Relaxed structures: P42/mnm RuO2(101) on P-3m1 Ta2C(01-11)

2 cells of RuO2(101) on 3 of Ta2C(01-11), with [1-1-1] along [10-1-1]; the film is strained by +4.2% and +3.2% in the plane and −2.9% along its normal. The learned potential PET-MAD placed the film on the substrate, for up to three pairs of terminations. DFT then relaxed up to 6 Å on each side of the interface, with the rest of the substrate held and the rest of the film rigid, and the same atoms of each slab alone.

The strained slab of P42/mnm RuO2(101) alone (40 O and 20 Ru atoms), relaxed in r2SCAN+rVV10:
60
Lattice="4.6539 5.6192 0 -4.6539 5.6192 0 0 0 25.6" pbc="T T F"
O -1.786 4.066 7.248
O 2.868 4.066 7.248
O -2.079 6.876 7.249
O 2.574 6.876 7.249
Ru -0.917 2.559 7.927
Ru -2.949 5.368 7.927
Ru 1.705 5.368 7.927
Ru -0.917 8.178 7.927
O 0.193 0.842 8.572
O 0.595 3.651 8.572
O 0.193 6.461 8.572
O 0.595 9.271 8.572
O -1.678 2.332 9.658
O -2.188 5.142 9.658
O 2.466 5.142 9.658
O -1.679 7.951 9.658
Ru 1.531 3.5 10.327
Ru -0.743 6.309 10.327
Ru 3.91 6.309 10.327
Ru 1.531 9.119 10.327
O 0.67 1.839 11.048
O 0.117 4.649 11.048
O 0.67 7.458 11.048
O 0.118 10.268 11.048
O -2.222 3.329 12.097
O 2.432 3.329 12.097
O -1.645 6.139 12.097
O 3.009 6.139 12.097
Ru -0.769 4.461 12.805
Ru -3.097 7.271 12.805
Ru 1.557 7.271 12.805
Ru -0.769 10.08 12.805
O 0.074 2.775 13.505
O -3.939 5.582 13.507
O 0.715 5.582 13.507
O 0.074 8.395 13.505
O -1.64 4.267 14.563
O 3.014 4.267 14.563
O -2.224 7.074 14.562
O 2.43 7.074 14.562
Ru -0.804 2.603 15.28
Ru -3.06 5.412 15.279
Ru 1.594 5.412 15.279
Ru -0.804 8.222 15.28
O 0.129 0.952 15.948
O 0.129 6.571 15.948
O 0.661 3.76 15.951
O 0.661 9.379 15.951
O -1.733 2.501 17.046
O -2.133 5.313 17.044
O 2.521 5.313 17.044
O -1.733 8.12 17.046
Ru -0.62 0.773 17.685
Ru 1.413 3.582 17.686
Ru -0.62 6.392 17.685
Ru 1.414 9.201 17.686
O 0.537 2.08 18.368
O 0.256 4.892 18.365
O 0.537 7.7 18.368
O 0.256 10.512 18.365
